Relaxed point defects in La6MoO12 (R-3)

Each is one defect in a periodic cell, named by the atoms that it adds and removes. Nearby atoms may have rearranged, and its site needn't be the most stable one. Unless it was free, the lattice is the bulk crystal's, which may come from another functional.

One O vacancy (La18Mo3O35, charge +2), loosely relaxed in r2SCAN:
56
Lattice="0 0 -9.9385 5.1469 -8.9146 0 -5.1469 -8.9146 0" pbc="T T T"
La -2.291 -11.512 -9.771
La 1.541 -9.978 -9.773
Mo 0.073 -0.251 -9.778
La 0.869 -14.009 -9.747
O -1.362 -13.621 -9.265
O 2.164 -12.165 -9.231
O -0.784 -9.849 -9.238
O 3.602 -8.414 -9.112
O -4.172 -7.63 -9.121
O 0.497 -1.635 -8.743
O -1.146 -7.162 -7.668
O 1.599 -6.312 -7.646
O -0.479 -4.395 -7.649
O 0.814 -13.905 -7.355
O -2.139 -11.568 -7.362
O 1.398 -10.142 -7.36
La -1.544 -13.739 -6.817
La 2.397 -12.281 -6.79
La -0.819 -9.605 -6.808
Mo -0.027 -5.959 -6.59
La -3.56 -7.059 -6.458
La 2.763 -8.48 -6.43
La 0.871 -2.376 -6.33
O -0.769 -15.785 -5.945
O 3.821 -10.609 -5.918
O -3 -9.254 -5.93
O 0.477 -7.539 -5.572
O -1.618 -5.606 -5.558
O 1.094 -4.788 -5.511
O -1.107 -13.089 -4.398
O 1.613 -12.244 -4.361
O -0.479 -10.338 -4.361
O 2.992 -8.557 -4.047
O -3.804 -7.217 -4.026
O 0.808 -2.054 -3.981
La -0.835 -15.466 -3.635
La 3.594 -10.766 -3.509
La -2.749 -9.342 -3.53
Mo 0.014 -11.879 -3.324
La 0.834 -8.203 -3.125
La -2.39 -5.511 -3.144
La 1.57 -4.1 -3.102
O -1.38 -7.651 -2.601
O -0.795 -3.905 -2.586
O 2.258 -6.29 -2.497
O 0.469 -13.516 -2.288
O -1.577 -11.553 -2.252
O 1.124 -10.69 -2.252
O 4.109 -10.084 -1.05
O -3.637 -9.297 -1.054
O 0.729 -7.955 -0.712
O -2.15 -5.605 -0.691
O 1.342 -4.199 -0.677
La -1.588 -7.806 -0.192
La -0.853 -3.716 -0.184
La 2.207 -6.298 -0.088

One O vacancy (La18Mo3O35, charge +1, atomic moments summing to 0.9 μB), loosely relaxed in r2SCAN:
56
Lattice="0 0 -9.9385 5.1469 -8.9146 0 -5.1469 -8.9146 0" pbc="T T T"
La -2.302 -11.484 -9.783
La 1.591 -9.972 -9.775
La 0.868 -14.03 -9.736
Mo 0.077 -0.256 -9.748
O -1.365 -13.617 -9.263
O 2.175 -12.175 -9.205
O -0.776 -9.841 -9.223
O 3.537 -8.359 -9.09
O -4.152 -7.54 -9.114
O 0.52 -1.72 -8.803
O -1.147 -7.164 -7.666
O 1.585 -6.304 -7.643
O -0.483 -4.402 -7.649
O -2.136 -11.559 -7.353
O 0.804 -13.883 -7.322
O 1.398 -10.152 -7.345
La -1.552 -13.733 -6.836
La 2.405 -12.282 -6.783
La -0.817 -9.597 -6.813
Mo -0.034 -5.958 -6.588
La 2.771 -8.482 -6.467
La -3.572 -7.065 -6.496
La 0.864 -2.355 -6.355
O -0.771 -15.781 -5.951
O 3.825 -10.599 -5.922
O -3.007 -9.252 -5.935
O 0.476 -7.538 -5.568
O -1.627 -5.607 -5.56
O 1.087 -4.782 -5.51
O -1.113 -13.088 -4.407
O 1.607 -12.249 -4.355
O -0.486 -10.351 -4.363
O 3 -8.558 -4.049
O -3.816 -7.225 -4.022
O 0.816 -2.057 -3.989
La -0.839 -15.465 -3.644
La 3.607 -10.757 -3.465
La -2.763 -9.33 -3.481
Mo 0.01 -11.882 -3.327
La 0.838 -8.208 -3.123
La -2.397 -5.517 -3.142
La 1.577 -4.104 -3.097
O -1.365 -7.635 -2.624
O -0.786 -3.919 -2.612
O 2.261 -6.296 -2.497
O 0.461 -13.527 -2.291
O -1.57 -11.566 -2.256
O 1.109 -10.702 -2.253
O 4.019 -10.158 -1.028
O -3.503 -9.319 -1.023
O 0.735 -7.962 -0.726
O -2.151 -5.588 -0.711
O 1.349 -4.203 -0.693
La -1.623 -7.801 -0.188
La -0.844 -3.69 -0.195
La 2.217 -6.313 -0.071

One La vacancy (La17Mo3O36, charge -3), loosely relaxed in r2SCAN:
56
Lattice="0 0 -9.9385 5.1469 -8.9146 0 -5.1469 -8.9146 0" pbc="T T T"
Mo -5.139 -8.92 -9.923
La 1.554 -10.037 -9.778
La 0.825 -14.181 -9.702
La -2.399 -11.467 -9.736
O -1.361 -13.611 -9.217
O 2.167 -12.218 -9.234
O -0.794 -9.869 -9.206
O 3.54 -8.708 -8.898
O 0.532 -1.638 -8.86
O -3.944 -7.803 -8.847
O -1.131 -7.149 -7.674
O 1.559 -6.279 -7.725
O -0.494 -4.371 -7.709
O 0.805 -13.875 -7.315
O -2.105 -11.601 -7.317
O 1.334 -10.232 -7.322
La -1.554 -13.833 -6.761
La 2.415 -12.319 -6.794
La -0.836 -9.64 -6.747
Mo -0.01 -5.95 -6.645
La 0.847 -2.328 -6.452
O -0.754 -15.933 -6.384
La 2.748 -8.521 -6.406
La -3.611 -7.077 -6.413
O 3.825 -10.651 -5.955
O -3.005 -9.299 -5.948
O 0.445 -7.48 -5.591
O -1.564 -5.51 -5.569
O 1.164 -4.744 -5.596
O -1.049 -12.811 -4.454
O 1.617 -12.19 -4.349
O -0.527 -10.143 -4.285
O 2.748 -8.799 -4.155
O -3.683 -7.21 -4.128
O 0.812 -2.079 -4.026
La 3.59 -10.76 -3.48
La -2.829 -9.274 -3.495
Mo -0.011 -11.831 -3.281
La 1.633 -4.153 -3.157
La 0.803 -8.19 -3.13
La -2.552 -5.52 -3.127
O 2.016 -6.27 -2.569
O -0.804 -3.993 -2.625
O -1.432 -7.621 -2.53
O 1.149 -10.536 -2.253
O -1.611 -11.505 -2.216
O 0.536 -13.192 -2.119
O 4.091 -10.173 -1.074
O -3.541 -9.332 -1.05
O -0.421 -16.269 -0.872
O -2.196 -5.622 -0.67
O 1.381 -4.237 -0.697
O 0.777 -7.963 -0.617
La 2.434 -6.381 -0.303
La -1.591 -7.822 -0.171
La -0.817 -3.667 -0.226

One La vacancy (La17Mo3O36, charge -2, atomic moments summing to 0.8 μB), loosely relaxed in r2SCAN:
56
Lattice="0 0 -9.9385 5.1469 -8.9146 0 -5.1469 -8.9146 0" pbc="T T T"
Mo 0.005 -17.816 -9.936
La 1.537 -10.021 -9.776
La 0.83 -14.165 -9.703
La -2.402 -11.482 -9.722
O -1.365 -13.641 -9.204
O 2.155 -12.203 -9.239
O -0.807 -9.86 -9.22
O 3.547 -8.661 -8.903
O 0.541 -1.659 -8.865
O -3.96 -7.78 -8.835
O -1.15 -7.142 -7.704
O 1.549 -6.297 -7.723
O -0.512 -4.363 -7.682
O 0.826 -13.888 -7.317
O -2.092 -11.61 -7.305
O 1.35 -10.215 -7.333
La -1.532 -13.837 -6.751
La 2.413 -12.295 -6.79
La -0.817 -9.637 -6.77
Mo -0.008 -5.959 -6.652
La -3.561 -7.08 -6.465
La 0.85 -2.331 -6.469
La 2.766 -8.514 -6.412
O -0.68 -15.933 -6.246
O 3.838 -10.63 -5.95
O -2.983 -9.283 -5.917
O 0.431 -7.501 -5.617
O -1.596 -5.564 -5.563
O 1.154 -4.76 -5.596
O -1.031 -12.832 -4.446
O 1.644 -12.206 -4.334
O -0.505 -10.171 -4.308
O 2.7 -8.798 -4.171
O -3.716 -7.289 -3.96
O 0.805 -2.107 -4.037
La 3.594 -10.713 -3.482
La -2.757 -9.475 -3.466
Mo -0.001 -11.83 -3.286
La 0.783 -8.179 -3.165
La 1.629 -4.187 -3.157
La -2.528 -5.372 -3.109
O -1.54 -7.558 -2.722
O 1.997 -6.289 -2.561
O -0.813 -3.949 -2.597
O 1.126 -10.524 -2.258
O -1.621 -11.483 -2.237
O 0.545 -13.171 -2.1
O 4.095 -10.163 -1.061
O -3.503 -9.326 -1.027
O -0.404 -16.292 -0.912
O 0.709 -7.95 -0.668
O -2.182 -5.617 -0.688
O 1.379 -4.247 -0.709
La 2.416 -6.391 -0.294
La -1.616 -7.817 -0.177
La -0.806 -3.64 -0.18

One Mo vacancy (La18Mo2O36, charge -6), loosely relaxed in r2SCAN:
56
Lattice="0 0 -9.9385 5.1469 -8.9146 0 -5.1469 -8.9146 0" pbc="T T T"
La 0.805 -14.24 -9.739
La -2.439 -11.405 -9.741
La 1.638 -10.005 -9.742
O -1.398 -13.574 -9.119
O 2.16 -12.248 -9.119
O -0.762 -9.829 -9.117
O 2.905 -8.367 -8.771
O -3.549 -7.241 -8.771
O 0.653 -2.218 -8.774
O -0.974 -7.2 -7.643
O 1.581 -6.15 -7.646
O -0.604 -4.463 -7.639
O 0.727 -13.831 -7.193
O -2.044 -11.542 -7.186
O 1.324 -10.278 -7.187
La -1.568 -13.749 -6.775
La 2.39 -12.311 -6.777
La -0.827 -9.595 -6.774
Mo 0.002 -5.941 -6.648
La 2.754 -8.497 -6.515
La -3.58 -7.034 -6.513
La 0.843 -2.292 -6.513
O -0.777 -15.847 -5.984
O 3.825 -10.584 -5.983
O -3.041 -9.223 -5.98
O 0.558 -7.507 -5.55
O -1.624 -5.642 -5.54
O 1.081 -4.679 -5.546
O -1.079 -13.147 -4.396
O 1.627 -12.184 -4.401
O -0.554 -10.319 -4.392
O 3.045 -8.604 -3.962
O -3.822 -7.243 -3.959
O 0.78 -1.978 -3.958
La -0.839 -15.533 -3.431
La 3.583 -10.793 -3.428
La -2.747 -9.327 -3.428
Mo 0 -11.885 -3.293
La 0.831 -8.231 -3.167
La -2.389 -5.517 -3.163
La 1.57 -4.078 -3.167
O -1.319 -7.547 -2.755
O 2.047 -6.284 -2.757
O -0.725 -3.995 -2.749
O 0.606 -13.363 -2.302
O -1.579 -11.675 -2.296
O 0.976 -10.626 -2.299
O -0.652 -15.608 -1.17
O 3.551 -10.585 -1.171
O -2.902 -9.459 -1.171
O 0.764 -7.998 -0.825
O -2.158 -5.577 -0.822
O 1.399 -4.252 -0.822
La -1.634 -7.819 -0.202
La 2.439 -6.421 -0.202
La -0.804 -3.586 -0.203

One Mo vacancy (La18Mo2O36, charge -5, atomic moments summing to 0.9 μB), relaxed in r2SCAN:
56
Lattice="0 0 -9.9385 5.1469 -8.9146 0 -5.1469 -8.9146 0" pbc="T T T"
La 0.817 -14.22 -9.729
La -2.427 -11.427 -9.734
La 1.621 -10.009 -9.736
O -1.393 -13.573 -9.127
O 2.156 -12.245 -9.127
O -0.758 -9.838 -9.13
O 2.933 -8.349 -8.791
O -3.546 -7.258 -8.782
O 0.629 -2.203 -8.791
O 1.583 -6.17 -7.653
O -0.981 -7.195 -7.649
O -0.587 -4.455 -7.645
O 0.733 -13.837 -7.199
O -2.058 -11.541 -7.2
O 1.331 -10.264 -7.2
La -1.568 -13.749 -6.776
La 2.392 -12.306 -6.777
La -0.827 -9.597 -6.776
Mo 0.003 -5.941 -6.651
La 2.752 -8.497 -6.497
La -3.582 -7.034 -6.501
La 0.844 -2.288 -6.497
O -0.777 -15.844 -5.975
O 3.824 -10.578 -5.974
O -3.039 -9.226 -5.972
O 0.554 -7.509 -5.552
O 1.089 -4.685 -5.553
O -1.623 -5.636 -5.547
O -1.086 -13.141 -4.389
O 1.625 -12.189 -4.394
O -0.551 -10.316 -4.39
O 3.041 -8.599 -3.971
O -3.821 -7.248 -3.968
O 0.78 -1.983 -3.967
La -0.839 -15.537 -3.448
La 3.584 -10.79 -3.44
La -2.748 -9.329 -3.445
Mo -0.002 -11.885 -3.291
La 0.83 -8.229 -3.166
La -2.391 -5.519 -3.164
La 1.57 -4.08 -3.167
O -1.328 -7.56 -2.741
O 2.063 -6.287 -2.741
O -0.731 -3.988 -2.743
O 0.587 -13.371 -2.295
O -1.582 -11.656 -2.29
O 0.983 -10.631 -2.292
O -0.626 -15.624 -1.152
O 3.547 -10.567 -1.16
O -2.927 -9.475 -1.151
O 0.762 -7.989 -0.812
O -2.154 -5.58 -0.815
O 1.395 -4.255 -0.815
La -1.616 -7.815 -0.205
La 2.428 -6.4 -0.208
La -0.815 -3.605 -0.213

One interstitial O atom (La18Mo3O37, charge -2), loosely relaxed in r2SCAN:
58
Lattice="0 0 -9.9385 5.1469 -8.9146 0 -5.1469 -8.9146 0" pbc="T T T"
La 0.811 -14.198 -9.769
La -2.392 -11.449 -9.768
La 1.589 -10.031 -9.77
O -1.382 -13.568 -9.273
O 2.138 -12.249 -9.27
O -0.765 -9.849 -9.269
O 3.513 -8.537 -9.005
O -4.003 -7.704 -9.005
O 0.483 -1.603 -9.01
O -1.072 -7.173 -7.726
O 1.596 -6.252 -7.728
O -0.533 -4.398 -7.72
O 0.72 -13.98 -7.378
O -2.166 -11.477 -7.376
O 1.439 -10.219 -7.375
La -1.672 -13.688 -6.818
La 2.379 -12.439 -6.823
La -0.724 -9.544 -6.821
O 0 -0.008 -6.786
Mo -0.002 -5.945 -6.614
La 2.986 -8.599 -6.437
La -3.791 -7.209 -6.434
La 0.797 -2.043 -6.437
O -0.973 -15.557 -5.749
O 3.657 -10.901 -5.749
O -2.689 -9.213 -5.748
O 0.475 -7.489 -5.575
O -1.577 -5.583 -5.572
O 1.103 -4.758 -5.576
O 1.544 -12.358 -4.356
O -1.189 -13.001 -4.346
O -0.374 -10.311 -4.347
O 3.034 -8.608 -3.973
O -3.818 -7.239 -3.973
O 0.781 -1.996 -3.981
La -0.845 -15.5 -3.452
La 3.544 -10.819 -3.45
La -2.713 -9.356 -3.459
Mo -0.001 -11.891 -3.324
La 0.867 -8.228 -3.159
La -2.399 -5.557 -3.152
La 1.542 -4.052 -3.155
O -1.323 -7.627 -2.624
O 2.107 -6.252 -2.62
O -0.789 -3.962 -2.616
O 0.456 -13.472 -2.245
O -1.597 -11.495 -2.237
O 1.14 -10.705 -2.245
O -0.511 -16.25 -1.087
O 4.023 -10.145 -1.088
O -3.55 -9.262 -1.105
O 0.798 -7.98 -0.73
O -2.159 -5.628 -0.726
O 1.354 -4.232 -0.721
La -1.553 -7.794 -0.183
La 2.367 -6.367 -0.181
La -0.826 -3.677 -0.182
Mo -0.002 -0.004 -0.03

One interstitial O atom (La18Mo3O37, charge -1, atomic moments summing to 0.8 μB), loosely relaxed in r2SCAN:
58
Lattice="0 0 -9.9385 5.1469 -8.9146 0 -5.1469 -8.9146 0" pbc="T T T"
La 0.817 -14.187 -9.774
La -2.39 -11.455 -9.772
La 1.574 -10.031 -9.778
O -1.374 -13.58 -9.257
O 2.142 -12.238 -9.253
O -0.775 -9.853 -9.249
O 3.515 -8.545 -8.978
O -4.017 -7.702 -8.965
O 0.491 -1.603 -8.984
O -1.108 -7.16 -7.689
O 1.602 -6.294 -7.693
O -0.503 -4.375 -7.682
O 0.753 -13.968 -7.363
O -2.176 -11.507 -7.361
O 1.416 -10.195 -7.36
O -0.005 -0.01 -6.97
La -1.631 -13.712 -6.813
La 2.376 -12.384 -6.814
La -0.763 -9.567 -6.812
Mo -0.003 -5.945 -6.603
La 2.881 -8.537 -6.457
La -3.692 -7.147 -6.455
La 0.8 -2.159 -6.46
O -0.907 -15.621 -5.782
O 3.686 -10.807 -5.786
O -2.781 -9.239 -5.782
O 0.487 -7.503 -5.574
O -1.587 -5.59 -5.567
O 1.106 -4.748 -5.571
O -1.162 -13.029 -4.354
O 1.558 -12.321 -4.363
O -0.412 -10.316 -4.351
O 3.011 -8.597 -4.011
O -3.805 -7.229 -4.01
O 0.786 -2.019 -4.017
La -0.839 -15.507 -3.465
La 3.549 -10.809 -3.468
La -2.727 -9.356 -3.467
Mo -0.002 -11.89 -3.326
La 0.844 -8.232 -3.141
La -2.395 -5.542 -3.137
La 1.553 -4.069 -3.139
O -1.344 -7.63 -2.606
O 2.122 -6.268 -2.599
O -0.785 -3.944 -2.598
O 0.469 -13.471 -2.252
O 1.135 -10.693 -2.251
O -1.602 -11.507 -2.243
O -0.497 -16.263 -1.082
O 4.035 -10.134 -1.086
O -3.547 -9.26 -1.09
O 0.783 -7.978 -0.714
O -2.151 -5.617 -0.71
O 1.359 -4.247 -0.706
La -1.564 -7.795 -0.167
La 2.368 -6.376 -0.166
La -0.817 -3.669 -0.164
Mo 5.141 -8.919 -0.045

One interstitial O atom (La18Mo3O37, charge -3, atomic moments summing to 0.9 μB), loosely relaxed in r2SCAN:
58
Lattice="0 0 -9.9385 5.1469 -8.9146 0 -5.1469 -8.9146 0" pbc="T T T"
La 0.804 -14.211 -9.768
La -2.405 -11.429 -9.77
La 1.604 -10.031 -9.769
O -1.389 -13.572 -9.254
O 2.144 -12.255 -9.249
O -0.763 -9.842 -9.246
O 3.416 -8.514 -9.01
O -3.939 -7.626 -9.012
O 0.507 -1.685 -9.019
O -1.075 -7.17 -7.71
O 1.59 -6.252 -7.718
O -0.53 -4.394 -7.705
O 0.715 -13.972 -7.354
O -2.163 -11.472 -7.354
O 1.437 -10.226 -7.351
La -1.668 -13.686 -6.817
La 2.38 -12.433 -6.819
La -0.727 -9.549 -6.816
O 0.001 -0.008 -6.816
Mo -0.003 -5.944 -6.609
La 2.989 -8.592 -6.464
La -3.784 -7.213 -6.463
La 0.789 -2.046 -6.459
O -0.978 -15.559 -5.751
O 3.66 -10.9 -5.748
O -2.691 -9.209 -5.744
O 0.488 -7.488 -5.575
O -1.582 -5.594 -5.569
O 1.097 -4.749 -5.573
O -1.181 -13.006 -4.355
O 1.547 -12.351 -4.36
O -0.382 -10.32 -4.353
O 3.034 -8.611 -3.977
O -3.828 -7.24 -3.977
O 0.786 -1.993 -3.981
La -0.849 -15.501 -3.447
La 3.546 -10.82 -3.441
La -2.715 -9.349 -3.441
Mo -0.002 -11.892 -3.329
La 0.858 -8.238 -3.16
La -2.408 -5.55 -3.157
La 1.552 -4.057 -3.157
O -1.323 -7.612 -2.645
O 2.098 -6.262 -2.638
O -0.779 -3.969 -2.635
O 0.461 -13.468 -2.253
O 1.132 -10.701 -2.252
O -1.594 -11.509 -2.243
O -0.527 -16.189 -1.069
O 3.97 -10.207 -1.069
O -3.445 -9.286 -1.072
O 0.796 -7.985 -0.751
O -2.161 -5.62 -0.748
O 1.359 -4.234 -0.741
La -1.578 -7.799 -0.181
La 2.385 -6.386 -0.179
La -0.819 -3.653 -0.179
Mo -0.002 -0.005 -0.027

One interstitial La atom (La19Mo3O36, charge +3), loosely relaxed in r2SCAN:
58
Lattice="0 0 -9.9385 5.1469 -8.9146 0 -5.1469 -8.9146 0" pbc="T T T"
La 0.862 -14.127 -9.745
La -2.354 -11.53 -9.745
La 1.5 -10.021 -9.743
O -1.334 -13.621 -9.183
O 2.16 -12.182 -9.182
O -0.835 -9.865 -9.178
O 3.549 -8.55 -9.016
O -4.033 -7.731 -9.034
O 0.463 -1.55 -9.043
O -1.167 -7.081 -7.581
O 1.568 -6.382 -7.584
O -0.406 -4.366 -7.58
O 0.853 -13.91 -7.291
O -2.178 -11.625 -7.289
O 1.308 -10.141 -7.291
La -5.143 -8.907 -7.316
La -1.442 -13.804 -6.795
La 2.363 -12.178 -6.802
La -0.938 -9.688 -6.798
Mo 0 -5.946 -6.588
La 2.319 -8.355 -6.255
La 0.921 -2.739 -6.25
La -3.24 -6.74 -6.246
O 3.912 -10.534 -6.055
O -0.783 -15.961 -6.043
O -3.137 -9.171 -6.042
O 0.298 -7.525 -5.462
O 1.224 -4.898 -5.462
O -1.507 -5.415 -5.45
O -1.068 -13.142 -4.375
O 1.603 -12.188 -4.385
O -0.557 -10.349 -4.376
O 2.921 -8.591 -4.024
O -3.75 -7.152 -4.018
O 0.824 -2.095 -4.024
La -0.837 -15.524 -3.566
La 3.559 -10.804 -3.574
La -2.733 -9.345 -3.572
Mo -0.001 -11.893 -3.296
La 0.785 -8.23 -3.013
La -2.365 -5.488 -3.008
La 1.584 -4.123 -3.013
O -1.416 -7.673 -2.533
O 2.198 -6.31 -2.532
O -0.787 -3.855 -2.53
O 0.517 -13.443 -2.254
O 1.084 -10.668 -2.257
O -1.599 -11.57 -2.245
O -0.46 -16.258 -1.21
O 3.989 -10.092 -1.221
O -3.57 -9.316 -1.234
O 0.75 -7.958 -0.634
O -2.115 -5.595 -0.631
O 1.361 -4.285 -0.628
Mo -0.004 -0.014 -0.424
La -1.586 -7.804 -0.15
La -0.817 -3.649 -0.152
La 2.392 -6.391 -0.148

One interstitial La atom (La19Mo3O36, charge +2, atomic moments summing to 0.9 μB), relaxed in r2SCAN:
58
Lattice="0 0 -9.9385 5.1469 -8.9146 0 -5.1469 -8.9146 0" pbc="T T T"
La 0.859 -14.144 -9.739
La -2.378 -11.515 -9.737
La 1.514 -10.017 -9.739
O -1.342 -13.627 -9.167
O 2.168 -12.185 -9.166
O -0.839 -9.857 -9.16
O 3.441 -8.534 -9.005
O -3.96 -7.635 -9.012
O 0.513 -1.669 -9.016
O -1.152 -7.091 -7.583
O 1.568 -6.366 -7.588
O -0.421 -4.376 -7.582
La -5.139 -8.914 -7.44
O 0.848 -13.894 -7.265
O -2.162 -11.628 -7.262
O 1.298 -10.151 -7.268
La -1.453 -13.816 -6.792
La 2.378 -12.177 -6.797
La -0.946 -9.672 -6.79
Mo 0 -5.947 -6.592
La 2.345 -8.361 -6.282
La -3.255 -6.759 -6.273
La 0.914 -2.714 -6.279
O -0.761 -15.977 -6.057
O 3.914 -10.508 -6.063
O -3.162 -9.18 -6.052
O 0.315 -7.526 -5.465
O -1.513 -5.431 -5.452
O 1.216 -4.884 -5.466
O -1.066 -13.149 -4.371
O 1.607 -12.18 -4.38
O -0.566 -10.347 -4.369
O 2.92 -8.589 -4.032
O -3.75 -7.151 -4.026
O 0.821 -2.098 -4.032
La -0.835 -15.54 -3.539
La 3.572 -10.789 -3.544
La -2.755 -9.339 -3.541
Mo -0.003 -11.892 -3.292
La 0.779 -8.239 -3.017
La -2.369 -5.48 -3.011
La 1.594 -4.123 -3.016
O -1.414 -7.657 -2.554
O 2.181 -6.316 -2.555
O -0.774 -3.865 -2.552
O 0.521 -13.436 -2.252
O 1.076 -10.669 -2.252
O -1.595 -11.575 -2.241
O -0.475 -16.203 -1.194
O 3.96 -10.141 -1.197
O -3.508 -9.327 -1.202
O 0.742 -7.965 -0.649
O -2.116 -5.583 -0.647
O 1.369 -4.292 -0.647
Mo 5.14 -8.923 -0.415
La -1.611 -7.802 -0.152
La 2.404 -6.411 -0.154
La -0.803 -3.625 -0.152

One interstitial Mo atom (La18Mo4O36, charge +6), loosely relaxed in r2SCAN:
58
Lattice="0 0 -9.9385 5.1469 -8.9146 0 -5.1469 -8.9146 0" pbc="T T T"
La 0.828 -14.131 -9.787
La -2.346 -11.492 -9.785
La 1.526 -10.05 -9.784
O -1.363 -13.595 -9.163
O 2.153 -12.221 -9.156
O -0.798 -9.849 -9.155
O 3.518 -8.535 -8.916
O -4.013 -7.706 -8.911
O 0.484 -1.594 -8.914
O -1.076 -7.177 -7.68
O 1.608 -6.245 -7.679
O -0.547 -4.386 -7.666
O 0.805 -13.905 -7.234
O -2.143 -11.583 -7.234
O 1.336 -10.181 -7.236
La -1.508 -13.747 -6.81
La 2.36 -12.261 -6.809
La -0.857 -9.648 -6.808
La 2.538 -8.3 -6.767
La 0.773 -2.568 -6.755
La -3.307 -6.963 -6.749
Mo -0.002 -5.943 -6.558
O -0.515 -16.287 -5.992
O 4.06 -10.128 -5.998
O -3.555 -9.246 -5.995
O 0.507 -7.489 -5.573
O -1.593 -5.619 -5.563
O 1.079 -4.73 -5.566
Mo 5.143 -8.918 -4.967
O -1.079 -13.102 -4.371
O 1.593 -12.215 -4.369
O -0.507 -10.343 -4.368
O 3.559 -8.588 -3.933
O -4.063 -7.698 -3.947
O 0.511 -1.551 -3.947
Mo 0.002 -11.889 -3.378
La -0.775 -15.263 -3.183
La 3.313 -10.867 -3.18
La -2.542 -9.532 -3.189
La 0.857 -8.179 -3.133
La -2.357 -5.575 -3.128
La 1.502 -4.088 -3.128
O -1.339 -7.659 -2.702
O 2.144 -6.25 -2.706
O -0.81 -3.93 -2.698
O 0.544 -13.443 -2.268
O -1.615 -11.582 -2.264
O 1.072 -10.651 -2.261
O -0.485 -16.237 -1.024
O 4.001 -10.138 -1.018
O -3.537 -9.293 -1.031
O 0.791 -7.984 -0.787
O -2.157 -5.614 -0.782
O 1.363 -4.239 -0.775
La -1.524 -7.78 -0.152
La 2.347 -6.348 -0.156
La -0.827 -3.706 -0.144
Mo -5.144 -8.916 -0.001

One interstitial Mo atom (La18Mo4O36, charge +5, atomic moments summing to 0.9 μB), loosely relaxed in r2SCAN:
58
Lattice="0 0 -9.9385 5.1469 -8.9146 0 -5.1469 -8.9146 0" pbc="T T T"
La 0.827 -14.136 -9.799
La -2.346 -11.483 -9.784
La 1.537 -10.033 -9.767
O -1.36 -13.605 -9.181
O 2.15 -12.212 -9.166
O -0.79 -9.847 -9.156
O 3.535 -8.53 -8.902
O -4.004 -7.686 -8.928
O 0.496 -1.579 -8.899
O -1.091 -7.163 -7.69
O 1.593 -6.243 -7.677
O -0.544 -4.361 -7.651
O 0.824 -13.886 -7.263
O -2.111 -11.601 -7.261
O 1.351 -10.172 -7.222
La -1.476 -13.774 -6.81
La 2.372 -12.261 -6.812
La -0.868 -9.644 -6.798
La 2.545 -8.272 -6.7
La -3.366 -6.994 -6.74
La 0.836 -2.549 -6.691
Mo -0.029 -5.938 -6.566
O 4.119 -10.078 -6.072
O -0.562 -16.148 -5.944
O -3.398 -9.271 -5.935
O 0.469 -7.488 -5.57
O -1.625 -5.619 -5.572
O 1.066 -4.75 -5.548
Mo -0.001 -0.002 -4.969
O -1.069 -13.083 -4.39
O 1.622 -12.213 -4.366
O -0.472 -10.344 -4.367
O 3.397 -8.562 -4.003
O 0.558 -1.683 -3.994
O -4.12 -7.753 -3.869
Mo 0.027 -11.894 -3.372
La -0.837 -15.284 -3.246
La 3.363 -10.839 -3.198
La -2.547 -9.56 -3.237
La 0.865 -8.191 -3.139
La -2.376 -5.573 -3.126
La 1.473 -4.06 -3.126
O -1.353 -7.66 -2.716
O 2.108 -6.233 -2.678
O -0.826 -3.947 -2.675
O 0.541 -13.471 -2.287
O -1.596 -11.59 -2.262
O 1.089 -10.669 -2.248
O -0.498 -16.254 -1.04
O 4.002 -10.146 -1.01
O -3.536 -9.302 -1.035
O 0.788 -7.985 -0.782
O -2.154 -5.621 -0.771
O 1.357 -4.227 -0.756
La -1.54 -7.8 -0.171
La 2.344 -6.349 -0.156
La -0.832 -3.697 -0.139
Mo -0.001 -0.002 0.001

O in place of one La atom (La17Mo3O37, charge +1), loosely relaxed in r2SCAN:
57
Lattice="0 0 -9.9385 5.1469 -8.9146 0 -5.1469 -8.9146 0" pbc="T T T"
La 1.517 -10.035 -9.859
La 0.808 -14.14 -9.738
La -2.385 -11.487 -9.711
O -1.381 -13.594 -9.175
O 2.2 -12.197 -9.245
O -0.803 -9.861 -9.235
O 3.476 -8.62 -8.945
O -3.911 -7.698 -8.864
O 0.509 -1.52 -8.791
O -1.084 -7.151 -7.701
O 1.583 -6.271 -7.726
O -0.498 -4.343 -7.63
O 1.359 -10.166 -7.366
O 0.819 -13.854 -7.315
O -2.164 -11.525 -7.259
La -1.539 -13.755 -6.759
La 2.397 -12.254 -6.813
La -0.809 -9.588 -6.77
La -3.494 -7.06 -6.661
La 2.778 -8.454 -6.629
Mo 0.031 -5.937 -6.626
La 0.823 -2.27 -6.397
O -0.644 -15.898 -6.216
O 3.747 -10.525 -5.835
O -3.013 -9.141 -5.74
O 0.577 -7.515 -5.617
O 1.151 -4.76 -5.576
O -1.595 -5.666 -5.548
O -0.982 -12.842 -4.433
O 1.685 -12.229 -4.348
O -0.462 -10.158 -4.329
O 3.374 -8.379 -4.001
O 0.809 -2.149 -3.999
O 4.175 -7.253 -3.897
O 0.176 -16.423 -3.359
La 3.624 -10.84 -3.444
La -2.694 -9.551 -3.41
Mo 0.054 -11.82 -3.333
La 0.728 -8.145 -3.163
La -2.504 -5.445 -3.119
La 1.709 -4.207 -3.144
O -1.564 -7.595 -2.749
O -0.859 -4 -2.655
O 2.14 -6.365 -2.614
O 1.295 -10.42 -2.395
O -1.558 -11.457 -2.239
O 0.605 -13.097 -2.106
O 4.139 -10.188 -1.064
O -3.537 -9.327 -1.033
O -0.398 -16.278 -0.879
O 0.698 -7.934 -0.762
O 1.393 -4.258 -0.758
O -2.188 -5.607 -0.743
La 2.445 -6.415 -0.259
La -1.613 -7.805 -0.164
La -0.802 -3.744 -0.158
Mo 0.021 -0.066 -0.034
